Relaxed point defects in MgB9N (R-3m)

Each is one defect in a periodic cell, named by the atoms that it adds and removes. Nearby atoms may have rearranged, and its site needn't be the most stable one. Unless it was free, the lattice is the bulk crystal's, which may come from another functional.

O in place of one N atom (B198Mg22N21O, atomic moments summing to 0.4 μB), relaxed in r2SCAN:
242
Lattice="-10.9556 3.1626 -6.6625 2.7389 -11.0691 -6.6625 -2.7389 -1.5813 13.325" pbc="T T T"
B -8.212 -6.883 -11.982
B -4.601 -8.979 -10.71
B -8.213 -5.754 -10.724
B -9.091 -4.245 -10.715
Mg -8.189 -7.909 -9.529
B -5.494 -8.476 -9.278
B -9.093 -5.256 -9.28
B -7.35 -5.258 -9.276
B -8.219 -3.744 -9.27
B -5.49 -7.356 -8.016
B -6.378 -5.817 -8.013
B -4.603 -5.819 -8.017
B -8.218 -2.606 -8.017
B -9.103 -1.07 -8.015
O -8.216 -7.906 -7.298
N -2.744 -7.906 -7.33
B -2.742 -9.389 -6.987
B -4.025 -7.168 -6.984
B -1.456 -7.163 -6.987
B -9.537 -7.144 -6.961
B -6.896 -7.142 -6.962
B -5.483 -4.645 -6.982
B -9.671 -2.421 -6.987
B -6.764 -2.421 -6.986
B -1.284 -10.229 -6.347
B 1.285 -10.228 -6.348
B -5.471 -8.014 -6.333
B 0.001 -8.003 -6.347
B -9.494 -5.479 -6.33
B -6.936 -5.476 -6.332
B -4.027 -5.49 -6.342
B -8.216 -3.258 -6.342
B -9.67 -0.743 -6.345
N -5.476 -9.488 -5.987
N 0.001 -9.487 -6.009
N -8.215 -4.743 -5.987
N -2.744 -4.747 -6.003
B -2.736 -10.045 -5.312
B -10.063 -6.84 -5.302
B -6.367 -6.84 -5.3
B -4.593 -6.84 -5.31
B -0.887 -6.838 -5.312
B -5.479 -5.305 -5.307
B -9.103 -2.093 -5.312
B -7.33 -2.094 -5.313
B -8.217 -0.56 -5.309
B -10.066 2.653 -5.324
B -2.734 -8.917 -4.052
B -3.608 -7.407 -4.052
B -1.862 -7.403 -4.051
B -5.477 -4.173 -4.051
B -6.348 -2.661 -4.056
B -4.603 -2.662 -4.052
B -8.219 0.573 -4.052
B -9.087 2.086 -4.065
B -8.211 -8.912 -4.047
B -9.084 -7.403 -4.048
B -7.338 -7.403 -4.043
B -10.076 -2.656 -4.049
Mg -5.467 -9.488 -3.886
Mg -0.029 -9.473 -3.928
Mg -8.224 -4.713 -3.886
Mg -2.743 -4.728 -3.909
Mg -10.97 -0.007 -3.928
Mg -5.482 0.008 -3.909
Mg 0.001 -6.315 -2.76
Mg -8.192 -1.599 -2.757
Mg -2.735 -1.593 -2.755
Mg -5.453 -6.325 -2.739
B -9.093 -8.409 -2.613
B -7.342 -8.409 -2.606
B -3.61 -8.413 -2.61
B -1.861 -8.412 -2.61
B -8.218 -6.895 -2.608
B -2.739 -6.9 -2.609
B -10.086 -3.658 -2.604
B -6.355 -3.664 -2.612
B -4.608 -3.667 -2.608
B -0.876 -3.667 -2.614
B -5.482 -2.154 -2.612
B -10.959 -2.146 -2.611
B -9.103 1.085 -2.619
B -7.353 1.084 -2.606
B 0.011 -10.521 -1.352
B -10.071 -8.975 -1.357
B -6.36 -8.976 -1.351
B -4.588 -8.976 -1.351
B -0.873 -8.982 -1.353
B 0.901 -8.982 -1.352
B -8.217 -5.761 -1.353
B -2.738 -5.768 -1.353
B -7.331 -4.228 -1.351
B -3.625 -4.234 -1.351
B -1.853 -4.234 -1.355
B -10.957 -1.007 -1.356
B -5.48 -1.022 -1.355
B -10.068 0.53 -1.353
B -6.369 0.513 -1.352
B -4.595 0.512 -1.356
B -9.103 -4.226 -1.349
N -10.956 -6.322 -0.66
N -5.477 -6.324 -0.656
N 0.003 -6.33 -0.666
N -8.22 -1.575 -0.664
N -2.738 -1.581 -0.666
B -4.02 -10.327 -0.321
B -1.451 -10.33 -0.322
B -10.956 -7.806 -0.326
B -5.476 -7.808 -0.32
B 0.005 -7.809 -0.321
B -9.672 -5.578 -0.321
B -6.762 -5.58 -0.32
B -4.192 -5.584 -0.318
B -1.283 -5.585 -0.324
B -8.218 -3.06 -0.32
B -2.739 -3.064 -0.323
B -9.5 -0.833 -0.322
B -6.932 -0.838 -0.321
B -4.023 -0.84 -0.324
B -1.456 -0.839 -0.326
B -10.957 1.639 -0.297
B -0.003 -11.177 0.331
B -4.018 -8.65 0.322
B -1.447 -8.651 0.319
B -9.497 -8.647 0.312
B -6.929 -8.649 0.318
B -8.216 -6.419 0.317
B -2.733 -6.425 0.321
B -9.671 -3.899 0.321
B -6.76 -3.902 0.322
B -4.19 -3.905 0.322
B -1.282 -3.906 0.316
B -10.954 -1.673 0.318
B -5.475 -1.68 0.32
B 0.003 -1.68 0.314
B -9.49 0.84 0.332
B -6.928 0.838 0.322
N -8.214 -7.904 0.653
N -2.731 -7.91 0.661
N -10.956 -3.155 0.66
N -5.475 -3.162 0.663
N 0.002 -3.162 0.654
B -4.588 -10 1.349
B -1.847 -5.256 1.349
B -4.588 -0.51 1.349
B -0.882 -0.511 1.345
B -6.361 -10 1.353
B -0.881 -10.001 1.354
B -5.475 -8.466 1.353
B 0.005 -8.466 1.355
B -9.103 -5.252 1.353
B -7.331 -5.254 1.35
B -3.62 -5.256 1.354
B -8.216 -3.718 1.352
B -2.733 -3.721 1.352
B -11.841 -0.509 1.353
B -10.069 -0.508 1.351
B -6.36 -0.511 1.352
B -10.954 1.028 1.363
B -3.605 -10.567 2.604
B -1.858 -10.568 2.612
B -5.474 -7.334 2.61
B 0.007 -7.331 2.613
B -10.075 -5.825 2.615
B -6.348 -5.821 2.608
B -4.602 -5.823 2.613
B -0.868 -5.821 2.607
B -8.214 -2.585 2.607
B -2.727 -2.589 2.611
B -9.087 -1.075 2.609
B -7.339 -1.077 2.611
B -3.604 -1.075 2.608
B -1.855 -1.075 2.608
Mg -8.189 -7.875 2.732
Mg -2.755 -7.893 2.753
Mg -10.966 -3.155 2.754
Mg -5.489 -3.154 2.752
Mg -5.443 -9.504 3.902
Mg -0.004 -9.491 3.919
Mg -2.739 -4.766 3.902
Mg -8.198 -4.731 3.903
Mg -10.948 -0.022 3.92
Mg -5.48 -0.017 3.905
B -2.74 -10.059 4.049
B -6.359 -6.831 4.049
B -9.093 -2.084 4.049
B -2.731 -0.57 4.048
B -1.87 -11.571 4.054
B -4.611 -6.828 4.056
B -0.877 -6.823 4.05
B -5.484 -5.318 4.054
B -7.346 -2.083 4.052
B -3.61 -2.081 4.05
B -1.861 -2.076 4.052
B -8.217 -0.574 4.054
B -0.886 -12.138 5.309
B -2.739 -8.927 5.306
B -3.626 -7.393 5.311
B -1.854 -7.392 5.309
B -5.479 -4.184 5.309
B -10.07 -2.651 5.309
B -6.364 -2.65 5.311
B -4.59 -2.65 5.309
B -0.891 -2.634 5.314
B -8.214 0.558 5.311
N -8.219 -4.748 5.997
N -2.737 -4.74 5.996
N -10.953 0 6.002
N -5.472 0 5.997
B -1.285 -8.743 6.341
B -2.741 -6.225 6.34
B -6.933 -4.002 6.339
B -4.024 -4.002 6.34
B -1.457 -3.997 6.34
B -10.956 -1.484 6.343
B -5.479 -1.484 6.341
B -12.238 0.743 6.335
B -9.668 0.742 6.341
B -4.196 -7.068 6.981
B -1.285 -7.064 6.983
B -5.479 -4.843 6.981
B -9.5 -2.324 6.984
B -6.933 -2.323 6.983
B -4.027 -2.327 6.986
B -1.464 -2.323 6.994
B -8.213 -0.1 6.984
N -8.217 -1.582 7.326
N -2.741 -1.583 7.337
B -1.853 -8.418 8.012
B -2.74 -6.883 8.014
B -6.365 -3.676 8.014
B -4.593 -3.677 8.012
B -5.479 -2.142 8.015
B -2.735 -5.75 9.269
B -3.61 -4.241 9.27
B -1.862 -4.238 9.275
B -5.475 -1.01 9.272
Mg -2.77 -1.583 9.438
B -1.867 -5.248 10.714
B -2.743 -3.737 10.714
B -6.356 -0.502 10.71
B -2.739 -2.603 11.968

O in place of one N atom (B72Mg8N7O, charge -1), relaxed in HSE06:
88
Lattice="-5.4778 -3.1626 6.6625 0 6.3252 6.6625 -5.4778 3.1626 -6.6625" pbc="T T T"
B -6.359 2.655 -5.316
B -4.596 2.651 -5.325
B -5.481 4.184 -5.326
B -7.338 2.089 -4.057
B -3.623 2.134 -4.054
B -5.441 5.286 -4.056
Mg -5.319 3.257 -2.843
O -5.481 3.162 -0.61
B -5.482 1.634 -0.307
B -6.804 3.925 -0.307
B -4.16 3.924 -0.298
B -9.51 0.836 0.298
B -6.948 0.833 0.321
B -4.017 0.839 0.324
B -1.45 0.84 0.31
B -8.231 3.055 0.321
B -2.733 3.057 0.317
B -6.76 5.591 0.324
B -4.197 5.594 0.317
B -5.476 7.812 0.31
N -8.226 1.577 0.638
N -2.738 1.58 0.651
N -5.479 6.328 0.652
B -4.601 -0.512 1.347
B -1.861 4.231 1.343
B -8.223 5.763 1.347
B -2.745 5.764 1.342
B -6.374 -0.514 1.351
B -5.487 1.024 1.354
B -9.111 4.227 1.351
B -7.336 4.227 1.355
B -3.627 4.233 1.359
B -7.363 -1.082 2.612
B -3.606 -1.077 2.6
B -5.484 2.16 2.607
B -10.097 3.654 2.612
B -6.351 3.66 2.608
B -4.605 3.667 2.617
B -0.887 3.722 2.618
B -8.215 6.905 2.599
B -2.698 6.862 2.617
Mg -8.419 1.464 2.723
Mg -2.676 1.633 2.743
Mg -5.402 6.354 2.743
Mg -5.562 -0.065 3.91
Mg -8.318 4.706 3.91
Mg -2.538 4.862 3.939
B -2.734 -0.58 4.048
B -8.284 -0.544 4.031
B -10.089 2.585 4.029
B -6.364 2.652 4.042
B -0.866 2.656 4.037
B -7.347 7.41 4.046
B -3.611 7.409 4.037
B -4.611 2.659 4.053
B -5.481 4.165 4.054
B -8.232 0.548 5.304
B -2.734 0.55 5.304
B -9.118 2.084 5.303
B -7.351 2.081 5.295
B -3.618 2.087 5.305
B -1.844 2.091 5.3
B -5.48 5.31 5.305
B -6.368 6.844 5.304
B -4.589 6.846 5.3
N -5.487 -0.004 5.999
N -8.226 4.739 5.999
N -2.742 4.743 6.018
B -5.488 -1.489 6.334
B -6.775 0.733 6.336
B -4.202 0.736 6.333
B -8.23 3.255 6.336
B -2.74 3.259 6.338
B -9.512 5.481 6.334
B -6.941 5.482 6.333
B -4.026 5.486 6.338
B -1.457 5.485 6.346
B -6.773 2.416 6.96
B -4.197 2.415 6.975
B -5.485 4.647 6.976
N -5.486 3.159 7.288
Mg -5.686 3.042 9.376
B -5.532 1.033 10.696
B -7.348 4.181 10.695
B -3.617 4.237 10.7
B -5.483 2.137 11.967
B -6.368 3.671 11.966
B -4.601 3.669 11.956

One interstitial H atom (B54HMg6N6, net moment 1 μB), relaxed in r2SCAN with the lattice free:
67
Lattice="-0.0123 3.1745 -6.6924 0.0192 3.1406 13.3688 8.213 7.9147 -6.6875" pbc="T T T"
B 5.463 8.505 -10.772
Mg 7.929 11.274 -9.354
B 6.328 8.993 -9.326
B 7.337 8.428 -8.068
B 4.186 7.078 -7.017
B 1.45 4.012 -6.38
B 2.73 6.238 -6.374
B 6.759 8.755 -6.393
N 5.472 9.498 -6.059
N 2.733 4.754 -6.039
B 7.316 7.41 -5.359
B 3.612 7.41 -5.341
B 8.211 8.931 -5.345
B 4.581 6.83 -4.074
B 6.326 6.843 -4.099
B 8.209 10.075 -4.092
B 7.336 11.582 -4.072
Mg 5.435 9.526 -3.985
Mg 2.698 4.689 -3.942
B 4.589 5.831 -2.633
B 5.485 7.332 -2.635
B 7.351 10.568 -2.629
B 2.742 3.713 -1.359
B 1.85 5.25 -1.369
B 3.623 5.251 -1.365
B 5.493 8.463 -1.364
B 6.384 9.994 -1.355
N 0.001 3.162 -0.639
B 0.007 1.678 -0.333
B 1.287 3.903 -0.327
B 2.739 6.423 -0.337
B 4.025 8.646 -0.345
B 6.942 8.644 -0.302
B 1.283 5.585 0.311
B 4.195 5.582 0.308
B 5.479 7.805 0.307
B 6.939 10.328 0.321
B 1.853 4.235 1.344
B 2.737 5.772 1.344
B 4.582 8.974 1.334
B 5.475 10.512 1.338
B 6.358 8.977 1.357
B 0.871 3.659 2.602
B 2.716 6.904 2.608
B 3.632 8.396 2.609
Mg 8.175 11.011 2.754
Mg 2.733 4.715 3.914
Mg 5.445 9.483 3.928
B 3.68 7.404 4.034
B 0.882 2.654 4.052
B 0.006 4.155 4.061
B 1.952 7.345 4.117
B 0.013 5.288 5.317
B 0.913 6.814 5.326
B 4.628 6.823 5.313
N 2.756 4.729 6.008
N 5.492 9.476 6.013
B 1.469 5.47 6.348
B 6.779 10.22 6.342
B 5.498 7.995 6.355
B 0.008 4.634 6.999
B 4.036 7.155 6.99
N 0.01 3.152 7.347
B 0.901 5.811 7.995
B 1.755 5.213 9.378
H 0.531 4.98 9.873
B 2.767 5.72 10.752

One interstitial Co atom (B72CoMg8N8, net moment 1 μB), relaxed in r2SCAN with the lattice free:
89
Lattice="5.4848 3.1667 -6.7172 0 6.3333 6.7172 0 -0.0001 20.1515" pbc="T T T"
B 5.469 4.189 -5.357
B 5.484 5.324 -4.084
B 4.215 3.916 -0.316
B 4.205 5.595 0.311
B 2.747 3.092 0.397
B 2.747 5.786 1.326
B 4.59 8.98 1.326
B 1.85 4.254 1.361
B 3.643 4.254 1.361
B 0.874 3.674 2.633
B 4.619 3.674 2.633
B 2.747 6.909 2.564
B 3.619 8.419 2.564
Mg 2.747 4.804 3.953
B 3.683 7.375 3.976
Mg 5.442 9.471 3.953
B 0.872 2.664 4.086
B 4.604 6.843 5.324
B 1.858 2.095 5.358
B 5.483 5.305 5.354
Co 2.747 7.915 5.585
N 2.747 4.744 6.06
B 2.747 3.261 6.394
B 1.46 5.477 6.401
B 4.034 5.477 6.401
B 1.289 2.424 7.037
B 0 4.646 7.028
B 1.439 7.16 7.114
B 4.054 7.16 7.114
N 0.004 3.166 7.37
N 2.747 7.915 7.539
B 2.747 2.607 8.074
B 0.881 5.803 8.078
B 4.613 5.803 8.078
B 2.747 3.738 9.349
B 1.871 5.248 9.35
B 3.623 5.248 9.35
Mg 0.018 3.157 9.461
Mg 2.747 7.915 9.616
B 0.007 1.007 10.803
B 1.874 4.242 10.803
B 3.619 4.242 10.803
B 2.747 5.751 10.803
B 4.621 8.998 10.803
B 0.89 3.684 12.072
B 4.603 3.684 12.072
B 2.747 6.889 12.075
B 3.636 8.428 12.076
N 0.008 6.334 12.777
B 1.461 2.325 13.098
B 0.017 4.853 13.118
B 5.476 4.853 13.118
B 1.293 7.076 13.111
B 4.201 7.076 13.111
B 0.008 1.479 13.745
B 1.467 4.005 13.745
B 4.027 4.005 13.745
B 2.747 6.232 13.754
B 4.205 8.757 13.754
N 2.747 4.748 14.087
B 0.903 2.646 14.76
B 0.024 4.189 14.795
B 1.859 7.403 14.791
B 3.634 7.403 14.791
B 1.875 2.085 15.999
B 0.01 5.324 16.068
B 0.88 6.837 16.066
B 4.614 6.837 16.066
Mg 2.747 4.764 16.178
Mg 5.476 9.491 16.178
B 2.747 2.663 17.41
Mg 0.052 3.138 17.387
Mg 2.747 7.915 17.387
B 0.879 5.83 17.52
B 4.615 5.83 17.52
B 2.747 3.726 18.758
B 1.855 5.257 18.789
B 3.639 5.257 18.789
N 0.001 3.167 19.494
N 2.747 7.915 19.473
B 1.279 3.916 19.836
B 2.747 6.43 19.815
B 4.033 8.658 19.815
B 1.288 5.595 20.463
N 0.005 6.332 20.804
B 1.81 7.375 24.127
B 0.002 4.174 24.237
B 0.011 5.305 25.506
B 0.89 6.843 25.476

One interstitial Fe atom (B72FeMg8N8, net moment 2 μB), relaxed in r2SCAN with the lattice free:
89
Lattice="-5.5098 -3.2014 6.6819 5.4775 -3.1625 6.6739 -0.0147 0.0086 20.0377" pbc="T T T"
B -0.015 -1.494 6.343
B -1.468 -2.344 6.977
B 1.447 -2.33 6.986
N -2.751 -1.603 7.308
B -4.596 -3.669 8.026
B -0.9 -3.697 8.023
B 0.88 -3.7 8.02
B -0.012 -2.16 8.022
B 4.627 -3.509 8.108
B 1.914 -4.297 9.246
B -3.623 -4.26 9.282
B -1.882 -4.279 9.286
B 0 -1.019 9.286
B 3.677 -3.931 9.431
Mg -2.721 -1.621 9.393
Mg 0.052 -3.222 10.561
B -2.766 -3.769 10.736
B -0.883 -0.507 10.736
B 0.862 -0.513 10.729
B 2.703 -3.752 10.765
B -2.771 -2.62 11.994
B 2.709 -2.615 12.003
B 1.834 -1.081 11.992
N -0.031 -3.174 12.655
N 5.47 -3.16 12.702
B -0.025 -4.652 13.007
B -1.311 -2.435 13.017
B 1.252 -2.44 13.007
B 4.175 -2.434 13.029
B -1.476 -5.472 13.653
B 1.44 -5.498 13.654
B -2.774 -3.28 13.669
B 2.717 -3.286 13.654
B 1.237 -0.774 13.653
N -2.779 -4.765 13.995
B 0.008 -5.265 14.682
B 1.799 -2.162 14.682
B -1.877 -2.108 14.702
B 3.593 -2.136 14.7
B -0.019 -4.169 15.963
B -4.649 -2.696 15.968
B -0.897 -2.674 15.968
B 0.837 -2.687 15.963
B 4.591 -2.683 15.956
Mg -2.692 -4.806 16.094
Mg 0.051 -0.053 16.094
Mg 0.041 -6.288 17.299
Mg 2.702 -1.679 17.299
Mg -2.727 -1.617 17.273
B -0.901 -3.684 17.421
B 0.843 -3.679 17.413
B -0.025 -2.166 17.421
B -1.896 -4.269 18.679
B 1.823 -4.244 18.675
B 3.596 -4.241 18.668
B -0.016 -1.011 18.679
B 1.248 -5.606 19.711
B -2.803 -3.108 19.705
B 2.715 -3.065 19.711
B 4.167 -3.908 20.343
B -1.319 -3.955 20.354
B 1.268 -3.924 20.358
B 0.001 -1.668 20.354
N -0.023 -3.179 20.676
N 5.451 -3.161 20.669
B 1.825 -5.274 21.387
B 2.716 -3.731 21.387
Fe -1.86 -2.118 21.425
B -2.904 -3.869 21.472
B 2.724 -2.576 22.642
B -3.013 -2.836 22.795
Mg 0.085 -3.241 22.852
B -1.884 -2.104 24.022
B -0.04 -5.363 24.091
B 1.86 -2.072 24.091
B -0.038 -4.201 25.342
B -0.928 -2.656 25.332
B 0.855 -2.655 25.342
N -2.784 -4.774 26.066
N 2.7 -4.751 26.061
B -4.061 -4.016 26.393
B -1.492 -4.019 26.381
B 1.405 -4.003 26.375
B 4.003 -3.969 26.379
B -0.038 -4.867 27.024
B -1.904 -5.27 30.767
B 1.822 -5.244 30.803
B -0.926 -5.827 32.029
B 0.84 -5.818 32.04

One interstitial Zn atom (B72Mg8N8Zn, net moment 0.9 μB), relaxed in r2SCAN with the lattice free:
89
Lattice="5.4986 3.1868 -6.7281 0 6.3597 6.7217 0 -0.014 20.1778" pbc="T T T"
B 4.594 2.683 -5.354
B 5.496 4.223 -5.357
B 3.582 2.142 -4.059
B 5.496 5.415 -4.129
Mg 5.496 3.641 -2.589
B 4.195 3.916 -0.316
B 4.196 5.63 0.24
B 1.461 0.848 0.33
B 2.746 3.082 0.339
B 5.496 7.875 0.291
N 5.496 6.375 0.438
N 2.75 1.595 0.669
B 1.869 4.282 1.378
B 3.642 4.254 1.369
B 2.762 5.826 1.364
Mg 5.496 5.554 2.23
B 0.875 3.728 2.642
B 2.723 6.982 2.629
B 4.613 3.573 2.657
Zn 5.496 7.626 3.315
Mg 2.78 4.877 3.977
B 0.88 2.709 4.074
B 5.496 4.125 4.123
B 3.549 7.472 4.129
B 1.877 2.08 5.337
B 5.496 5.315 5.362
B 4.589 6.875 5.382
N 2.744 4.769 6.064
N 5.496 9.533 6.12
B 2.755 3.28 6.391
B 1.46 5.529 6.407
B 4.037 5.51 6.406
B 5.496 8.04 6.425
B 1.297 2.443 6.968
B 5.496 4.667 7.041
B 4.204 2.438 7.059
B 4.037 7.199 7.053
N 5.496 3.178 7.382
B 1.851 1.067 8.097
B 2.731 2.64 8.092
B 4.615 5.836 8.084
B 0.899 5.856 8.096
B 5.496 7.362 8.092
B 2.77 3.795 9.357
B 1.911 5.315 9.391
B 3.686 5.28 9.377
B 5.496 8.44 9.389
Mg 5.496 3.263 9.473
Mg 2.797 7.872 9.476
Mg 2.713 1.69 10.705
Mg 5.496 6.272 10.747
B 3.684 4.275 10.813
B 2.82 5.792 10.831
B 4.628 8.973 10.84
B 1.944 4.285 10.857
B 0.904 3.689 12.11
B 4.614 3.702 12.101
B 2.771 6.906 12.101
B 3.645 8.444 12.103
N 2.749 1.582 12.792
N 5.496 6.361 12.84
B 1.456 2.324 13.134
B 4.033 2.342 13.135
B 1.298 7.089 13.134
B 5.496 4.869 13.152
B 4.209 7.105 13.157
B 1.456 4.012 13.781
B 4.032 4.021 13.78
B 2.747 6.255 13.788
N 2.743 4.768 14.119
B 0.878 2.649 14.813
B 3.624 7.455 14.828
B 1.807 2.093 16.105
B 0.88 6.746 16.107
B 4.618 6.901 16.092
Mg 2.696 4.685 16.204
B 1.809 1.088 17.541
B 4.613 5.882 17.524
B 2.673 2.606 17.559
B 0.865 5.787 17.568
B 5.496 7.393 17.55
B 0.879 0.515 18.829
B 2.722 3.719 18.829
B 1.848 5.257 18.831
B 3.616 5.253 18.786
B 5.496 8.533 18.813
B 2.738 6.453 19.84
B 1.284 3.918 19.885
B 1.289 5.611 20.509

One interstitial C atom (B72CMg8N8), relaxed in r2SCAN with the lattice free:
89
Lattice="-5.545 -3.1275 6.7686 5.4212 -3.1299 6.6673 -0.1879 0.1084 20.2046" pbc="T T T"
B -0.887 -0.502 1.397
B 0.874 -0.513 1.374
B 1.845 -1.085 2.615
N -0.052 0.008 6.038
B -0.076 -1.477 6.384
B 1.381 -2.319 7.039
B -1.529 -2.31 7.057
B 3.941 -2.287 7.055
N 2.655 -1.556 7.385
N -2.799 -1.546 7.423
B -0.958 -3.674 8.087
B 0.816 -3.71 8.069
B -0.062 -2.14 8.087
B -1.953 -4.215 9.377
B 3.554 -4.133 9.353
B -0.084 -0.983 9.356
Mg -2.829 -1.538 9.498
B 2.688 -3.633 10.737
B -2.853 -3.687 10.83
Mg -0.153 -3.129 10.755
B -0.986 -0.453 10.805
B 0.76 -0.458 10.807
B 1.646 -4.928 11.079
B 2.631 -2.533 12.026
B 1.741 -1.013 12.048
B -2.863 -2.545 12.114
B 0.701 -5.632 12.223
N -0.132 -3.081 12.84
B 4.092 -2.375 13.035
B 1.176 -2.356 13.115
B -0.168 -4.551 13.227
B -4.32 -2.367 13.158
B -1.413 -2.345 13.155
B 2.628 -3.196 13.726
B 1.307 -5.4 13.823
B -2.876 -3.201 13.802
B -1.402 -0.671 13.786
N -0.099 0.046 14.102
B -3.759 -2.028 14.846
B -1.987 -2.019 14.827
B 1.77 -2.008 14.776
B -0.14 -5.23 14.861
B 4.475 -2.588 16.002
B -0.152 -4.086 16.108
B -4.753 -2.59 16.13
B -0.995 -2.562 16.08
B 0.739 -2.594 16.059
Mg -2.859 -4.619 16.247
Mg -0.201 -0.101 16.188
Mg -0.136 -6.191 17.38
Mg 2.447 -1.63 17.439
B -1.028 -3.58 17.519
B 0.713 -3.548 17.547
Mg -2.904 -1.495 17.462
B -0.182 -2.062 17.568
B -2.025 -4.142 18.766
B 1.68 -4.135 18.8
B 3.446 -4.128 18.774
B -0.189 -0.877 18.851
N 2.524 -1.468 19.525
B -2.896 -2.974 19.804
B 2.554 -2.955 19.841
B -1.423 -3.827 20.4
B -4.349 -3.804 20.509
B 1.11 -3.802 20.472
B -0.193 -1.565 20.513
N -0.168 -3.061 20.787
B -2.794 -3.614 21.404
B -2.004 -5.157 21.485
B 2.557 -3.615 21.52
B -2.656 -2.444 22.548
B 2.535 -2.486 22.822
Mg -0.198 -3.103 22.873
C -3.705 -2.752 23.582
B -0.239 -5.204 24.25
B -2.235 -2.031 24.298
B 1.625 -1.969 24.271
B 3.377 -1.954 24.293
B -0.268 -4.072 25.54
B 0.612 -2.529 25.54
B -1.186 -2.554 25.559
N 2.495 -4.603 26.204
B -1.722 -3.882 26.607
B 1.198 -3.884 26.57
B 3.774 -3.858 26.568
B -4.295 -3.836 26.655
B -0.254 -4.729 27.224
B 1.605 -4.248 29.534
B -1.218 -5.612 32.347

One interstitial Ni atom (B72Mg8N8Ni), relaxed in r2SCAN with the lattice free:
89
Lattice="5.4864 3.1675 -6.7153 0.0001 6.3354 6.7151 0.0002 0.0004 20.1456" pbc="T T T"
B 4.593 2.705 -5.34
B 3.613 2.126 -4.07
B 4.197 3.931 -0.304
B 1.46 0.879 0.323
B 2.741 3.097 0.323
B 4.178 5.611 0.405
N 2.744 1.616 0.663
B 0.001 1.067 1.341
B 1.849 4.267 1.341
B 3.62 4.256 1.375
B 2.725 5.806 1.375
B 0.001 2.195 2.572
B 0.872 3.703 2.572
B 4.612 3.697 2.645
B 2.737 6.944 2.645
Mg 2.767 1.603 2.755
Mg 0.001 0.081 3.958
B 0.937 2.66 3.976
Mg 2.703 4.76 3.958
B 4.617 2.691 4.098
B 3.61 7.452 4.096
B 1.863 2.125 5.341
B 3.634 2.13 5.366
B 4.598 6.881 5.367
Ni 0.001 3.2 5.583
N 0.001 0.032 6.067
N 2.745 4.784 6.067
B 1.292 0.764 6.411
B 2.756 3.3 6.411
B 1.466 5.536 6.411
B 4.031 5.527 6.401
B 4.207 2.457 7.038
B 4.029 7.21 7.044
B 1.311 2.444 7.121
B 0.001 4.713 7.121
N 0.001 3.2 7.57
B 1.869 1.089 8.09
B 2.763 2.639 8.09
B 0.896 5.873 8.09
B 4.6 5.855 8.081
B 0.877 0.53 9.361
B 2.752 3.777 9.361
B 1.876 5.294 9.361
B 3.621 5.29 9.357
Mg 0.001 3.2 9.63
B 0.001 1.032 10.812
B 1.879 4.284 10.812
B 3.621 4.284 10.813
B 2.75 5.793 10.813
B 0.001 2.173 12.082
B 0.891 3.714 12.082
B 4.598 3.714 12.081
B 2.744 6.925 12.081
N 2.744 1.617 12.783
B 1.458 2.359 13.117
B 4.023 2.369 13.127
B 0.001 4.882 13.117
B 4.202 7.11 13.111
B 0.001 1.516 13.76
B 1.46 4.043 13.76
B 4.029 4.047 13.754
B 2.748 6.265 13.754
N 0.001 0.032 14.094
N 2.745 4.784 14.094
B 0.889 2.688 14.797
B 0.001 4.225 14.797
B 3.64 7.435 14.771
B 4.617 6.871 16.002
B 1.868 2.123 16.073
B 0.001 5.356 16.073
Mg 0.001 0.059 16.186
Mg 2.722 4.771 16.185
Mg 0.001 3.2 17.401
B 4.551 5.828 17.406
Mg 2.786 7.928 17.388
B 1.868 1.117 17.528
B 2.739 2.625 17.528
B 0.872 5.859 17.528
B 0.891 0.546 18.796
B 2.745 3.757 18.796
B 1.855 5.298 18.796
B 3.626 5.293 18.771
N 0.001 3.2 19.486
B 0.001 1.716 19.826
B 1.287 3.943 19.826
B 2.733 6.468 19.842
B 1.282 5.625 20.469
B 0.001 4.282 24.122
B 0.001 5.351 25.487
